Relaxed structures from a DFT study of C at the (11-22)[1-100] symmetric tilt grain boundary in hcp Ru

They can include metastable forms and reference structures, such as a clean host or a free molecule. Learned potentials proposed many of the starting structures, and made any amorphous part.

A periodic cell (CRu176), relaxed in r2SCAN with the first 24 atoms held:
177
Lattice="9.3673 5.0477 0 0 10.0955 0 0 0 25.3809" pbc="T T T"
Ru 0.763 2.331 0
Ru 1.579 4.855 0
Ru 6.263 4.855 0
Ru 0.763 7.378 0
Ru 5.446 7.378 0
Ru 1.579 9.902 0
Ru 6.263 9.902 0
Ru 5.446 12.426 0
Ru 3.11 3.063 1.249
Ru 3.916 5.587 1.249
Ru 8.599 5.587 1.249
Ru 3.11 8.111 1.249
Ru 7.793 8.111 1.249
Ru 3.916 10.635 1.249
Ru 8.599 10.635 1.249
Ru 7.793 13.159 1.249
Ru 3.11 3.063 24.132
Ru 3.916 5.587 24.132
Ru 8.599 5.587 24.132
Ru 3.11 8.111 24.132
Ru 7.793 8.111 24.132
Ru 3.916 10.635 24.132
Ru 8.599 10.635 24.132
Ru 7.793 13.159 24.132
Ru 1.579 1.25 2.316
Ru 0.76 3.771 2.317
Ru 5.445 3.773 2.321
Ru 1.579 6.297 2.313
Ru 6.262 6.299 2.317
Ru 0.762 8.821 2.319
Ru 5.446 8.822 2.32
Ru 6.261 11.347 2.317
Ru 3.117 4.5 3.497
Ru 7.799 4.499 3.498
Ru 3.907 7.023 3.495
Ru 8.589 7.019 3.5
Ru 3.116 9.546 3.498
Ru 7.798 9.548 3.497
Ru 3.905 12.067 3.499
Ru 8.588 12.072 3.497
Ru 1.556 2.697 4.605
Ru 0.777 5.221 4.606
Ru 5.465 5.222 4.613
Ru 1.558 7.742 4.61
Ru 6.242 7.744 4.615
Ru 0.781 10.259 4.609
Ru 5.464 10.268 4.614
Ru 6.243 12.789 4.614
Ru 3.902 3.44 5.77
Ru 3.119 5.974 5.758
Ru 7.801 5.957 5.773
Ru 3.902 8.483 5.774
Ru 8.583 8.486 5.769
Ru 3.117 11.007 5.777
Ru 7.798 11.008 5.77
Ru 8.586 13.528 5.765
Ru 0.784 1.61 6.882
Ru 6.243 4.145 6.893
Ru 1.574 4.152 6.855
Ru 0.772 6.667 6.884
Ru 5.459 6.672 6.889
Ru 1.559 9.198 6.896
Ru 6.238 9.198 6.892
Ru 5.458 11.717 6.901
Ru 3.915 4.888 8.019
Ru 8.551 9.951 8.044
Ru 7.807 12.467 8.045
Ru 3.125 2.348 8.052
Ru 8.58 4.883 8.062
Ru 3.128 7.414 8.058
Ru 7.779 7.405 8.06
Ru 3.897 9.93 8.065
Ru 0.702 3.096 9.008
Ru 5.454 3.066 9.169
Ru 1.566 5.624 9.151
Ru 6.245 5.599 9.176
Ru 0.776 8.106 9.158
Ru 5.463 8.128 9.179
Ru 1.551 10.616 9.169
Ru 6.237 10.659 9.189
Ru 3.279 3.911 10.287
Ru 8.571 6.294 10.348
Ru 3.946 6.368 10.378
Ru 3.104 8.856 10.357
Ru 7.779 8.852 10.361
Ru 3.896 11.362 10.393
Ru 8.591 11.366 10.359
Ru 7.776 13.878 10.363
C 1.62 3.121 10.655
Ru 1.606 7.018 11.436
Ru 6.268 7.034 11.447
Ru 0.724 9.435 11.416
Ru 5.44 9.554 11.444
Ru 6.244 12.074 11.448
Ru 5.48 4.509 11.466
Ru 0.725 4.605 11.51
Ru 1.401 1.666 11.747
Ru 3.937 2.689 12.721
Ru 3.133 5.226 12.725
Ru 7.802 5.225 12.708
Ru 3.942 7.743 12.7
Ru 8.571 7.745 12.739
Ru 7.767 10.267 12.696
Ru 8.6 12.78 12.716
Ru 3.148 10.225 12.754
Ru 0.778 4.501 13.983
Ru 5.462 4.5 13.956
Ru 1.579 7.017 13.951
Ru 6.277 7.021 13.959
Ru 0.775 9.532 13.955
Ru 5.46 9.541 13.961
Ru 6.258 12.065 13.956
Ru 1.62 1.976 14.099
Ru 3.929 6.314 15.032
Ru 8.613 6.3 15.044
Ru 3.111 8.827 15.039
Ru 7.802 8.831 15.045
Ru 8.61 11.36 15.035
Ru 7.796 13.875 15.027
Ru 3.13 3.808 15.05
Ru 3.942 11.363 15.053
Ru 0.774 3.074 16.248
Ru 5.471 3.068 16.217
Ru 1.574 5.593 16.222
Ru 6.257 5.588 16.215
Ru 0.783 8.108 16.212
Ru 5.465 8.111 16.213
Ru 1.567 10.623 16.232
Ru 6.261 10.632 16.218
Ru 3.131 2.348 17.339
Ru 3.913 4.871 17.334
Ru 8.594 4.867 17.332
Ru 3.131 7.394 17.336
Ru 7.811 7.396 17.334
Ru 3.912 9.915 17.337
Ru 8.59 9.926 17.341
Ru 7.813 12.444 17.33
Ru 0.784 1.61 18.5
Ru 1.571 4.135 18.5
Ru 6.252 4.133 18.492
Ru 0.784 6.656 18.493
Ru 5.468 6.659 18.492
Ru 1.568 9.176 18.497
Ru 6.251 9.182 18.492
Ru 5.468 11.705 18.49
Ru 3.912 3.424 19.613
Ru 7.81 5.946 19.611
Ru 3.126 5.951 19.612
Ru 3.911 8.471 19.613
Ru 8.593 8.472 19.613
Ru 3.126 10.993 19.61
Ru 7.808 10.996 19.612
Ru 8.594 13.518 19.612
Ru 1.566 2.686 20.772
Ru 0.784 5.211 20.771
Ru 5.468 5.212 20.769
Ru 1.565 7.734 20.773
Ru 6.25 7.734 20.77
Ru 0.783 10.258 20.771
Ru 5.468 10.259 20.769
Ru 6.249 12.782 20.77
Ru 3.122 4.494 21.883
Ru 7.804 4.494 21.883
Ru 3.911 7.017 21.886
Ru 8.594 7.016 21.885
Ru 3.121 9.54 21.884
Ru 7.805 9.541 21.883
Ru 3.91 12.064 21.884
Ru 8.594 12.066 21.886
Ru 1.582 1.247 23.064
Ru 0.763 3.77 23.062
Ru 5.447 3.77 23.062
Ru 1.581 6.295 23.064
Ru 6.265 6.296 23.063
Ru 0.763 8.818 23.064
Ru 5.447 8.818 23.062
Ru 6.265 11.343 23.064

A slab (CRu176, net moment 0.1 μB), relaxed in r2SCAN with the first 24 atoms held:
177
Lattice="9.3673 5.0477 0 0 10.0955 0 0 0 36.82" pbc="T T F"
Ru 3.11 3.058 16.586
Ru 3.917 5.582 16.586
Ru 8.601 5.582 16.586
Ru 3.11 8.106 16.586
Ru 7.793 8.106 16.586
Ru 3.917 10.629 16.586
Ru 8.601 10.63 16.586
Ru 7.793 13.153 16.586
Ru 0.765 2.327 17.836
Ru 1.579 4.851 17.836
Ru 6.262 4.851 17.836
Ru 0.765 7.375 17.836
Ru 5.448 7.375 17.836
Ru 1.579 9.899 17.836
Ru 6.262 9.899 17.836
Ru 5.448 12.423 17.836
Ru 3.112 3.066 19.086
Ru 3.915 5.59 19.086
Ru 8.599 5.59 19.086
Ru 3.112 8.114 19.086
Ru 7.795 8.114 19.086
Ru 3.915 10.637 19.086
Ru 8.599 10.637 19.086
Ru 7.795 13.161 19.086
Ru 1.539 1.993 6.498
Ru 0.804 4.513 6.497
Ru 5.488 4.513 6.497
Ru 1.539 7.041 6.498
Ru 6.223 7.041 6.498
Ru 0.804 9.56 6.497
Ru 5.488 9.56 6.497
Ru 6.223 12.088 6.498
Ru 3.141 3.807 7.473
Ru 3.887 6.331 7.472
Ru 8.571 6.331 7.472
Ru 3.141 8.855 7.473
Ru 7.825 8.855 7.473
Ru 3.887 11.378 7.472
Ru 8.571 11.379 7.472
Ru 7.825 13.902 7.473
Ru 0.764 3.06 8.645
Ru 5.447 3.061 8.645
Ru 1.58 5.585 8.644
Ru 6.264 5.585 8.644
Ru 0.764 8.108 8.645
Ru 5.447 8.108 8.645
Ru 1.58 10.633 8.644
Ru 6.264 10.633 8.644
Ru 3.132 2.359 9.763
Ru 3.895 4.882 9.761
Ru 8.579 4.882 9.761
Ru 3.132 7.406 9.763
Ru 7.815 7.406 9.763
Ru 3.895 9.93 9.761
Ru 8.579 9.93 9.761
Ru 7.815 12.454 9.763
Ru 0.779 1.607 10.931
Ru 1.565 4.131 10.931
Ru 6.248 4.131 10.931
Ru 0.779 6.655 10.931
Ru 5.463 6.655 10.931
Ru 1.565 9.178 10.931
Ru 6.249 9.178 10.931
Ru 5.463 11.703 10.931
Ru 3.905 3.427 12.053
Ru 3.122 5.951 12.052
Ru 7.806 5.951 12.052
Ru 3.905 8.475 12.053
Ru 8.589 8.475 12.053
Ru 3.122 10.999 12.052
Ru 7.806 10.999 12.052
Ru 8.589 13.523 12.053
Ru 1.561 2.684 13.21
Ru 0.783 5.208 13.21
Ru 5.466 5.208 13.21
Ru 1.561 7.731 13.21
Ru 6.245 7.731 13.21
Ru 0.783 10.256 13.21
Ru 5.466 10.256 13.21
Ru 6.245 12.779 13.21
Ru 3.119 4.49 14.332
Ru 7.803 4.49 14.332
Ru 3.91 7.012 14.333
Ru 8.593 7.013 14.333
Ru 3.119 9.537 14.332
Ru 7.803 9.537 14.332
Ru 3.91 12.06 14.333
Ru 8.594 12.06 14.333
Ru 1.579 1.245 15.513
Ru 0.765 3.768 15.511
Ru 5.448 3.768 15.511
Ru 1.579 6.293 15.513
Ru 6.263 6.293 15.513
Ru 0.765 8.816 15.511
Ru 5.448 8.816 15.511
Ru 6.263 11.34 15.513
Ru 1.581 1.254 20.162
Ru 0.763 3.776 20.163
Ru 5.446 3.776 20.163
Ru 1.581 6.3 20.162
Ru 6.264 6.301 20.162
Ru 0.762 8.825 20.163
Ru 5.446 8.825 20.163
Ru 6.264 11.349 20.162
Ru 3.121 4.498 21.344
Ru 7.805 4.498 21.344
Ru 3.908 7.022 21.342
Ru 8.592 7.021 21.343
Ru 3.12 9.545 21.344
Ru 7.804 9.546 21.343
Ru 3.908 12.068 21.342
Ru 8.592 12.07 21.343
Ru 1.562 2.692 22.463
Ru 0.782 5.22 22.461
Ru 5.465 5.217 22.461
Ru 1.563 7.742 22.46
Ru 6.247 7.739 22.46
Ru 0.784 10.264 22.465
Ru 5.466 10.265 22.461
Ru 6.247 12.788 22.46
Ru 3.907 3.428 23.62
Ru 7.806 5.949 23.621
Ru 3.122 5.95 23.618
Ru 3.906 8.476 23.62
Ru 8.59 8.472 23.619
Ru 3.123 11.002 23.621
Ru 7.805 10.998 23.616
Ru 8.59 13.524 23.615
Ru 0.786 1.632 24.756
Ru 1.56 4.156 24.752
Ru 6.244 4.153 24.752
Ru 0.784 6.678 24.754
Ru 5.468 6.679 24.755
Ru 1.563 9.204 24.756
Ru 6.243 9.201 24.752
Ru 5.466 11.726 24.753
Ru 3.118 2.342 25.895
Ru 3.907 4.87 25.884
Ru 8.594 4.866 25.899
Ru 3.119 7.395 25.89
Ru 7.805 7.389 25.889
Ru 3.904 9.917 25.896
Ru 8.592 9.914 25.883
Ru 7.804 12.441 25.886
Ru 5.474 3.092 27.049
Ru 0.79 8.138 27.047
Ru 5.474 8.141 27.05
Ru 6.24 10.66 27.046
Ru 0.793 3.093 27.053
Ru 1.559 5.611 27.054
Ru 6.248 5.617 27.053
Ru 1.557 10.663 27.06
Ru 7.784 8.85 28.141
Ru 3.122 3.816 28.166
Ru 3.917 6.326 28.164
Ru 8.585 6.323 28.151
Ru 3.104 8.836 28.184
Ru 3.912 11.374 28.179
Ru 8.602 11.358 28.158
Ru 7.798 13.876 28.172
Ru 0.799 4.556 29.346
Ru 5.468 4.553 29.329
Ru 1.546 7.049 29.348
Ru 5.481 9.599 29.341
Ru 6.226 12.121 29.341
Ru 1.568 2.01 29.413
Ru 6.236 7.066 29.365
Ru 0.816 9.549 29.392
Ru 3.924 2.736 30.323
Ru 3.155 5.249 30.317
Ru 3.907 7.761 30.324
Ru 8.544 7.817 30.348
Ru 3.218 10.283 30.342
Ru 7.805 10.298 30.312
Ru 8.559 12.759 30.325
Ru 7.834 5.198 30.361
C 0.237 1.05 30.548

A slab (CRu176), relaxed in r2SCAN with the first 24 atoms held:
177
Lattice="9.3673 5.0477 0 0 10.0955 0 0 0 36.82" pbc="T T F"
Ru 3.11 3.058 16.586
Ru 3.917 5.582 16.586
Ru 8.601 5.582 16.586
Ru 3.11 8.106 16.586
Ru 7.793 8.106 16.586
Ru 3.917 10.629 16.586
Ru 8.601 10.63 16.586
Ru 7.793 13.153 16.586
Ru 0.765 2.327 17.836
Ru 1.579 4.851 17.836
Ru 6.262 4.851 17.836
Ru 0.765 7.375 17.836
Ru 5.448 7.375 17.836
Ru 1.579 9.899 17.836
Ru 6.262 9.899 17.836
Ru 5.448 12.423 17.836
Ru 3.112 3.066 19.086
Ru 3.915 5.59 19.086
Ru 8.599 5.59 19.086
Ru 3.112 8.114 19.086
Ru 7.795 8.114 19.086
Ru 3.915 10.637 19.086
Ru 8.599 10.637 19.086
Ru 7.795 13.161 19.086
C 0.223 0.976 5.711
Ru 0.797 9.409 6.42
Ru 1.594 2.034 6.473
Ru 0.799 4.535 6.513
Ru 5.484 4.519 6.497
Ru 1.584 6.976 6.49
Ru 6.189 7.069 6.495
Ru 5.468 9.566 6.501
Ru 6.21 12.085 6.492
Ru 8.526 6.316 7.358
Ru 3.184 3.855 7.478
Ru 3.892 6.356 7.484
Ru 3.146 8.871 7.463
Ru 7.814 8.88 7.482
Ru 3.881 11.408 7.467
Ru 8.569 11.374 7.471
Ru 7.804 13.853 7.496
Ru 5.446 3.061 8.648
Ru 6.27 5.588 8.643
Ru 1.561 10.614 8.614
Ru 0.755 3.051 8.659
Ru 1.589 5.562 8.658
Ru 0.766 8.08 8.664
Ru 5.452 8.114 8.658
Ru 6.264 10.637 8.65
Ru 3.117 2.357 9.754
Ru 3.903 4.884 9.775
Ru 8.592 4.888 9.752
Ru 3.128 7.411 9.768
Ru 7.813 7.415 9.759
Ru 3.889 9.934 9.754
Ru 8.573 9.927 9.762
Ru 7.818 12.459 9.76
Ru 0.782 1.606 10.918
Ru 1.565 4.129 10.934
Ru 6.251 4.132 10.931
Ru 0.78 6.653 10.936
Ru 5.466 6.656 10.933
Ru 1.564 9.184 10.927
Ru 6.247 9.181 10.933
Ru 5.462 11.701 10.932
Ru 3.906 3.428 12.05
Ru 7.808 5.951 12.046
Ru 3.12 5.951 12.055
Ru 3.904 8.478 12.054
Ru 8.59 8.475 12.054
Ru 3.123 11.001 12.05
Ru 7.804 11.001 12.058
Ru 8.591 13.524 12.052
Ru 1.56 2.681 13.207
Ru 0.783 5.208 13.209
Ru 5.467 5.207 13.21
Ru 1.562 7.734 13.214
Ru 6.245 7.73 13.21
Ru 0.783 10.257 13.209
Ru 5.466 10.257 13.211
Ru 6.245 12.781 13.213
Ru 3.119 4.489 14.331
Ru 7.803 4.491 14.331
Ru 3.91 7.013 14.332
Ru 8.593 7.011 14.331
Ru 3.119 9.539 14.332
Ru 7.803 9.538 14.332
Ru 3.909 12.06 14.333
Ru 8.593 12.063 14.333
Ru 1.579 1.246 15.514
Ru 0.765 3.768 15.512
Ru 5.448 3.768 15.512
Ru 1.58 6.294 15.512
Ru 6.263 6.292 15.513
Ru 0.765 8.816 15.511
Ru 5.449 8.815 15.512
Ru 6.263 11.341 15.513
Ru 1.581 1.254 20.163
Ru 0.763 3.777 20.164
Ru 5.446 3.777 20.164
Ru 1.581 6.302 20.163
Ru 6.264 6.301 20.163
Ru 0.762 8.825 20.164
Ru 5.446 8.825 20.163
Ru 6.264 11.35 20.162
Ru 3.121 4.498 21.344
Ru 7.805 4.498 21.344
Ru 3.908 7.021 21.343
Ru 8.592 7.021 21.343
Ru 3.121 9.546 21.344
Ru 7.804 9.545 21.344
Ru 3.908 12.069 21.343
Ru 8.592 12.069 21.343
Ru 1.563 2.693 22.461
Ru 0.782 5.217 22.462
Ru 5.466 5.217 22.462
Ru 1.563 7.741 22.461
Ru 6.247 7.74 22.461
Ru 0.782 10.265 22.462
Ru 5.466 10.265 22.462
Ru 6.247 12.788 22.461
Ru 3.906 3.427 23.619
Ru 3.122 5.951 23.62
Ru 7.806 5.951 23.62
Ru 3.906 8.475 23.619
Ru 8.59 8.475 23.619
Ru 3.122 10.999 23.62
Ru 7.806 10.999 23.62
Ru 8.59 13.523 23.618
Ru 0.784 1.631 24.754
Ru 1.56 4.155 24.753
Ru 6.243 4.155 24.753
Ru 0.784 6.679 24.754
Ru 5.467 6.679 24.754
Ru 1.56 9.203 24.753
Ru 6.243 9.203 24.753
Ru 5.467 11.727 24.754
Ru 3.12 2.345 25.89
Ru 3.908 4.868 25.89
Ru 8.592 4.868 25.89
Ru 3.12 7.393 25.89
Ru 7.804 7.393 25.89
Ru 3.908 9.916 25.89
Ru 8.592 9.916 25.89
Ru 7.804 12.44 25.89
Ru 0.791 3.091 27.05
Ru 5.474 3.092 27.05
Ru 1.554 5.615 27.052
Ru 6.238 5.615 27.052
Ru 0.791 8.139 27.05
Ru 5.474 8.139 27.05
Ru 1.554 10.663 27.052
Ru 6.238 10.663 27.052
Ru 3.105 3.794 28.171
Ru 3.923 6.319 28.172
Ru 8.606 6.319 28.172
Ru 3.105 8.842 28.171
Ru 7.789 8.842 28.171
Ru 3.923 11.367 28.172
Ru 8.607 11.367 28.172
Ru 7.789 13.89 28.171
Ru 1.546 2.014 29.343
Ru 0.8 4.538 29.342
Ru 5.484 4.538 29.342
Ru 1.546 7.061 29.343
Ru 6.229 7.061 29.343
Ru 0.8 9.586 29.342
Ru 5.484 9.586 29.342
Ru 6.229 12.109 29.343
Ru 3.881 2.729 30.319
Ru 3.148 5.249 30.32
Ru 7.831 5.249 30.32
Ru 3.881 7.777 30.319
Ru 8.565 7.777 30.319
Ru 3.148 10.297 30.32
Ru 7.831 10.297 30.32
Ru 8.564 12.825 30.319

A slab (CRu175, net moment 1.7 μB), relaxed in r2SCAN with the first 24 atoms held:
176
Lattice="9.3673 5.0477 0 0 10.0955 0 0 0 36.82" pbc="T T F"
Ru 3.11 3.058 16.586
Ru 3.917 5.582 16.586
Ru 8.601 5.582 16.586
Ru 3.11 8.106 16.586
Ru 7.793 8.106 16.586
Ru 3.917 10.629 16.586
Ru 8.601 10.63 16.586
Ru 7.793 13.153 16.586
Ru 0.765 2.327 17.836
Ru 1.579 4.851 17.836
Ru 6.262 4.851 17.836
Ru 0.765 7.375 17.836
Ru 5.448 7.375 17.836
Ru 1.579 9.899 17.836
Ru 6.262 9.899 17.836
Ru 5.448 12.423 17.836
Ru 3.112 3.066 19.086
Ru 3.915 5.59 19.086
Ru 8.599 5.59 19.086
Ru 3.112 8.114 19.086
Ru 7.795 8.114 19.086
Ru 3.915 10.637 19.086
Ru 8.599 10.637 19.086
Ru 7.795 13.161 19.086
C 2.599 5.365 6.327
Ru 1.529 1.928 6.48
Ru 0.805 4.467 6.452
Ru 6.275 7.046 6.508
Ru 1.517 7.079 6.47
Ru 0.791 9.566 6.499
Ru 5.478 9.56 6.524
Ru 6.249 12.084 6.532
Ru 8.576 11.37 7.449
Ru 3.129 3.752 7.467
Ru 3.929 6.316 7.453
Ru 8.574 6.34 7.493
Ru 3.154 8.87 7.47
Ru 7.803 8.854 7.487
Ru 3.88 11.373 7.47
Ru 7.856 13.902 7.496
Ru 0.799 3.054 8.631
Ru 5.442 3.062 8.638
Ru 6.238 5.598 8.621
Ru 1.548 5.606 8.668
Ru 0.731 8.118 8.665
Ru 5.469 8.123 8.656
Ru 1.579 10.621 8.657
Ru 6.252 10.646 8.655
Ru 3.909 4.88 9.746
Ru 3.13 2.359 9.778
Ru 8.579 4.882 9.775
Ru 3.126 7.407 9.761
Ru 7.809 7.404 9.769
Ru 3.899 9.922 9.767
Ru 8.593 9.918 9.761
Ru 7.809 12.46 9.759
Ru 0.778 1.609 10.934
Ru 1.566 4.129 10.925
Ru 6.244 4.139 10.921
Ru 0.78 6.65 10.933
Ru 5.468 6.657 10.921
Ru 1.56 9.178 10.933
Ru 6.246 9.184 10.94
Ru 5.463 11.716 10.916
Ru 3.127 5.951 12.046
Ru 3.908 8.465 12.043
Ru 3.908 3.431 12.059
Ru 7.806 5.951 12.053
Ru 8.591 8.475 12.054
Ru 3.12 10.995 12.057
Ru 7.806 10.999 12.053
Ru 8.587 13.521 12.055
Ru 1.561 2.685 13.216
Ru 0.781 5.206 13.207
Ru 5.467 5.207 13.208
Ru 1.563 7.729 13.211
Ru 6.245 7.732 13.211
Ru 0.783 10.255 13.213
Ru 5.464 10.261 13.213
Ru 6.245 12.784 13.207
Ru 3.119 4.49 14.329
Ru 7.803 4.491 14.333
Ru 3.909 7.011 14.33
Ru 8.593 7.013 14.334
Ru 3.122 9.541 14.329
Ru 7.802 9.539 14.33
Ru 3.908 12.062 14.331
Ru 8.594 12.06 14.333
Ru 1.581 1.245 15.513
Ru 0.764 3.767 15.513
Ru 5.448 3.768 15.511
Ru 1.579 6.293 15.512
Ru 6.263 6.293 15.514
Ru 0.763 8.816 15.512
Ru 5.448 8.816 15.511
Ru 6.263 11.342 15.512
Ru 1.58 1.254 20.163
Ru 0.763 3.777 20.163
Ru 5.446 3.777 20.163
Ru 1.581 6.302 20.163
Ru 6.264 6.301 20.162
Ru 0.763 8.824 20.163
Ru 5.446 8.825 20.164
Ru 6.264 11.35 20.162
Ru 3.121 4.498 21.344
Ru 7.805 4.498 21.344
Ru 3.908 7.021 21.343
Ru 8.592 7.021 21.343
Ru 3.121 9.545 21.344
Ru 7.805 9.545 21.344
Ru 3.908 12.069 21.343
Ru 8.591 12.069 21.343
Ru 1.563 2.693 22.461
Ru 0.782 5.217 22.462
Ru 5.466 5.217 22.462
Ru 1.563 7.74 22.461
Ru 6.247 7.74 22.461
Ru 0.782 10.265 22.462
Ru 5.466 10.265 22.461
Ru 6.247 12.788 22.461
Ru 3.906 3.427 23.619
Ru 3.122 5.951 23.62
Ru 7.806 5.951 23.62
Ru 3.906 8.475 23.618
Ru 8.59 8.475 23.619
Ru 3.122 10.999 23.62
Ru 7.806 10.999 23.62
Ru 8.59 13.523 23.619
Ru 0.784 1.631 24.754
Ru 1.56 4.154 24.753
Ru 6.243 4.155 24.753
Ru 0.784 6.679 24.754
Ru 5.467 6.679 24.754
Ru 1.56 9.202 24.753
Ru 6.243 9.202 24.753
Ru 5.467 11.726 24.754
Ru 3.12 2.345 25.89
Ru 3.908 4.868 25.89
Ru 8.592 4.868 25.89
Ru 3.12 7.392 25.89
Ru 7.804 7.392 25.89
Ru 3.908 9.916 25.89
Ru 8.592 9.916 25.89
Ru 7.804 12.44 25.89
Ru 0.791 3.091 27.05
Ru 5.474 3.091 27.05
Ru 1.554 5.615 27.052
Ru 6.238 5.615 27.052
Ru 0.791 8.139 27.05
Ru 5.474 8.139 27.05
Ru 1.554 10.663 27.052
Ru 6.238 10.663 27.052
Ru 3.105 3.794 28.171
Ru 3.923 6.319 28.172
Ru 8.607 6.319 28.172
Ru 3.105 8.842 28.171
Ru 7.789 8.842 28.171
Ru 3.923 11.366 28.172
Ru 8.607 11.366 28.172
Ru 7.789 13.889 28.171
Ru 1.546 2.013 29.343
Ru 0.8 4.538 29.342
Ru 5.484 4.538 29.342
Ru 1.546 7.061 29.343
Ru 6.229 7.061 29.343
Ru 0.8 9.585 29.342
Ru 5.484 9.585 29.342
Ru 6.229 12.109 29.343
Ru 3.881 2.729 30.319
Ru 3.148 5.249 30.32
Ru 7.832 5.249 30.32
Ru 3.881 7.777 30.319
Ru 8.564 7.777 30.319
Ru 3.148 10.297 30.32
Ru 7.832 10.296 30.32
Ru 8.564 12.825 30.319

A slab (CRu176, net moment 0.3 μB), relaxed in r2SCAN with the first 24 atoms held:
177
Lattice="9.3673 5.0477 0 0 10.0955 0 0 0 36.82" pbc="T T F"
Ru 3.11 3.058 16.586
Ru 3.917 5.582 16.586
Ru 8.601 5.582 16.586
Ru 3.11 8.106 16.586
Ru 7.793 8.106 16.586
Ru 3.917 10.629 16.586
Ru 8.601 10.63 16.586
Ru 7.793 13.153 16.586
Ru 0.765 2.327 17.836
Ru 1.579 4.851 17.836
Ru 6.262 4.851 17.836
Ru 0.765 7.375 17.836
Ru 5.448 7.375 17.836
Ru 1.579 9.899 17.836
Ru 6.262 9.899 17.836
Ru 5.448 12.423 17.836
Ru 3.112 3.066 19.086
Ru 3.915 5.59 19.086
Ru 8.599 5.59 19.086
Ru 3.112 8.114 19.086
Ru 7.795 8.114 19.086
Ru 3.915 10.637 19.086
Ru 8.599 10.637 19.086
Ru 7.795 13.161 19.086
Ru 1.539 1.993 6.498
Ru 0.804 4.513 6.497
Ru 5.488 4.513 6.497
Ru 1.539 7.041 6.498
Ru 6.223 7.041 6.498
Ru 0.804 9.56 6.497
Ru 5.488 9.56 6.497
Ru 6.223 12.088 6.498
Ru 3.141 3.807 7.473
Ru 3.887 6.331 7.472
Ru 8.57 6.331 7.472
Ru 3.141 8.855 7.473
Ru 7.825 8.855 7.473
Ru 3.887 11.379 7.472
Ru 8.57 11.379 7.472
Ru 7.825 13.902 7.473
Ru 0.763 3.06 8.645
Ru 5.447 3.061 8.645
Ru 1.58 5.585 8.644
Ru 6.264 5.585 8.644
Ru 0.763 8.108 8.645
Ru 5.447 8.108 8.645
Ru 1.58 10.633 8.644
Ru 6.264 10.633 8.644
Ru 3.132 2.359 9.763
Ru 3.895 4.882 9.761
Ru 8.579 4.882 9.761
Ru 3.132 7.407 9.763
Ru 7.815 7.406 9.763
Ru 3.895 9.93 9.761
Ru 8.579 9.93 9.761
Ru 7.815 12.454 9.763
Ru 0.779 1.607 10.931
Ru 1.565 4.131 10.931
Ru 6.248 4.131 10.931
Ru 0.779 6.655 10.931
Ru 5.463 6.655 10.931
Ru 1.565 9.178 10.931
Ru 6.248 9.179 10.931
Ru 5.462 11.703 10.931
Ru 3.905 3.427 12.053
Ru 3.122 5.951 12.052
Ru 7.805 5.951 12.052
Ru 3.905 8.475 12.053
Ru 8.589 8.475 12.053
Ru 3.122 10.999 12.052
Ru 7.805 10.999 12.052
Ru 8.589 13.523 12.053
Ru 1.561 2.684 13.21
Ru 0.783 5.208 13.21
Ru 5.466 5.208 13.21
Ru 1.561 7.731 13.21
Ru 6.244 7.731 13.21
Ru 0.783 10.256 13.21
Ru 5.466 10.256 13.21
Ru 6.245 12.779 13.21
Ru 3.119 4.49 14.332
Ru 7.803 4.49 14.332
Ru 3.91 7.013 14.333
Ru 8.593 7.013 14.333
Ru 3.119 9.537 14.331
Ru 7.803 9.538 14.332
Ru 3.91 12.06 14.333
Ru 8.593 12.06 14.333
Ru 1.58 1.245 15.513
Ru 0.765 3.768 15.511
Ru 5.449 3.768 15.511
Ru 1.58 6.293 15.513
Ru 6.263 6.293 15.513
Ru 0.765 8.816 15.511
Ru 5.448 8.816 15.511
Ru 6.263 11.34 15.513
Ru 1.581 1.253 20.162
Ru 0.762 3.776 20.163
Ru 5.446 3.777 20.163
Ru 1.581 6.301 20.161
Ru 6.265 6.301 20.161
Ru 0.763 8.824 20.164
Ru 5.446 8.824 20.164
Ru 6.264 11.349 20.161
Ru 3.12 4.497 21.343
Ru 7.804 4.497 21.344
Ru 3.908 7.019 21.342
Ru 8.591 7.022 21.341
Ru 3.12 9.545 21.342
Ru 7.805 9.547 21.346
Ru 3.908 12.068 21.341
Ru 8.591 12.069 21.344
Ru 1.562 2.694 22.459
Ru 0.782 5.219 22.459
Ru 5.468 5.216 22.462
Ru 1.563 7.738 22.461
Ru 6.247 7.74 22.461
Ru 0.782 10.263 22.462
Ru 5.466 10.264 22.46
Ru 6.246 12.789 22.462
Ru 3.907 3.429 23.617
Ru 3.122 5.951 23.617
Ru 7.806 5.953 23.62
Ru 3.906 8.473 23.617
Ru 8.592 8.478 23.621
Ru 3.121 10.998 23.619
Ru 7.803 11.003 23.623
Ru 8.588 13.523 23.622
Ru 1.56 4.151 24.747
Ru 6.245 9.205 24.746
Ru 0.782 1.626 24.755
Ru 6.244 4.153 24.756
Ru 0.786 6.68 24.751
Ru 5.469 6.678 24.75
Ru 1.558 9.201 24.751
Ru 5.466 11.728 24.753
Ru 3.121 2.346 25.888
Ru 3.908 4.867 25.886
Ru 8.586 4.87 25.903
Ru 3.121 7.386 25.892
Ru 7.8 7.394 25.891
Ru 3.904 9.916 25.886
Ru 8.593 9.927 25.893
Ru 7.807 12.454 25.906
Ru 0.791 3.092 27.045
Ru 1.563 5.611 27.049
Ru 0.798 8.14 27.024
Ru 5.475 8.133 27.039
Ru 1.549 10.662 27.044
Ru 6.238 10.66 27.043
Ru 5.464 3.08 27.055
Ru 6.249 5.607 27.051
Ru 3.111 3.794 28.167
Ru 3.937 6.298 28.17
Ru 8.606 6.348 28.154
Ru 3.115 8.842 28.166
Ru 7.788 8.852 28.16
Ru 3.898 11.347 28.167
Ru 8.618 11.354 28.175
Ru 7.803 13.879 28.26
Ru 1.547 2.03 29.346
Ru 1.589 7.022 29.339
Ru 6.207 7.054 29.34
Ru 0.805 9.593 29.309
Ru 5.468 9.563 29.329
Ru 6.114 12.045 29.325
Ru 0.8 4.519 29.354
Ru 5.483 4.539 29.351
C 9.176 12.883 29.675
Ru 3.85 2.728 30.318
Ru 3.147 5.243 30.338
Ru 7.792 5.396 30.349
Ru 3.892 7.775 30.325
Ru 8.553 7.819 30.324
Ru 3.145 10.292 30.324
Ru 7.814 10.317 30.337
Ru 7.724 13.021 30.848
